Relaxed structures from a DFT study of a free-standing (112) film of 5 cation layers cut from tetragonal (P42/nmc) HfO2; indexed on a 3.6 × 3.6 × 5.2 Å cell, bare

They can include metastable forms, forms that only their symmetry keeps from distorting, and reference structures, such as a clean host or a free molecule. Many lattices were held, and may come from another functional. Learned potentials proposed many of the starting structures, and made any amorphous part.

A film (10 Hf and 20 O atoms), relaxed in r2SCAN+rVV10:
30
Lattice="5.0421 0 0 0 7.2123 0 0 0 22.7" pbc="T T F"
O 1.9 2.142 6.979
O 4.336 5.021 7.268
Hf 2.835 3.814 7.761
O 1.894 5.921 7.764
Hf 2.735 0.599 7.881
O 4.121 2.224 7.958
Hf 0.253 5.559 8.925
O 4.262 0.066 9.217
O 1.386 3.71 9.249
O 1.731 0.894 9.566
Hf 0.056 2.09 9.68
O 3.879 4.13 9.719
O 1.304 5.797 10.792
O 3.73 1.864 11.166
Hf 2.439 4.186 11.183
Hf 2.405 0.259 11.517
O 1.117 2.578 11.534
O 3.54 5.859 11.907
O 0.965 0.314 12.981
Hf 4.789 2.353 13.019
O 3.114 3.55 13.133
O 3.457 0.733 13.451
O 0.583 4.379 13.481
Hf 4.592 6.097 13.774
O 0.724 2.22 14.741
Hf 2.11 3.845 14.818
Hf 2.009 0.63 14.939
O 2.951 5.735 14.936
O 0.508 6.635 15.432
O 2.944 2.302 15.721

A film (10 Hf and 20 O atoms), relaxed in r2SCAN+rVV10 with its symmetry held:
30
Lattice="5.0421 0 0 0 7.2123 0 0 0 21.6" pbc="T T F"
O 1.323 2.034 7.014
O 3.719 5.64 7.014
O 3.736 2.268 7.334
O 1.306 5.874 7.334
Hf 2.451 0.405 7.417
Hf 2.591 4.011 7.417
O 3.803 0.21 8.93
Hf 5.028 2.174 8.867
O 1.239 3.816 8.93
Hf 0.014 5.78 8.867
O 1.292 0.565 9.102
O 3.75 4.171 9.102
O 3.756 2.118 10.546
O 1.286 5.724 10.546
Hf 2.582 0.407 10.8
Hf 2.46 4.013 10.8
O 1.286 2.301 11.054
O 3.756 5.907 11.054
O 1.292 0.248 12.498
O 3.75 3.854 12.498
O 3.803 0.603 12.67
Hf 0.014 2.245 12.733
O 1.239 4.209 12.67
Hf 5.028 5.852 12.733
Hf 2.451 0.408 14.183
Hf 2.591 4.014 14.183
O 1.306 2.151 14.266
O 3.736 5.757 14.266
O 3.719 2.386 14.586
O 1.323 5.992 14.586

A film (10 Hf and 20 O atoms), relaxed in r2SCAN+rVV10:
30
Lattice="5.0421 0 0 0 7.2123 0 0 0 22.4" pbc="T T F"
O 1.689 2.238 6.978
O 4.076 5.282 7.272
O 1.646 5.926 7.681
Hf 2.505 0.636 7.771
Hf 2.666 3.927 7.759
O 3.938 2.217 7.858
Hf 0.048 5.752 8.94
O 1.253 0.729 9.339
O 1.223 3.784 9.281
O 3.777 0.12 9.393
Hf 4.848 2.238 9.626
O 3.742 4.226 9.584
O 3.248 2.166 10.828
O 0.884 5.789 10.908
Hf 2.309 0.408 11.2
Hf 2.301 4.014 11.2
O 0.885 2.237 11.492
O 3.248 5.862 11.572
O 3.742 3.801 12.815
Hf 4.848 5.789 12.775
O 3.777 0.695 13.009
O 1.253 0.086 13.06
O 1.223 4.243 13.119
Hf 0.049 2.276 13.46
O 3.938 5.811 14.543
Hf 2.504 0.176 14.629
Hf 2.666 4.099 14.641
O 1.647 2.101 14.718
O 4.078 2.747 15.128
O 1.688 5.788 15.422
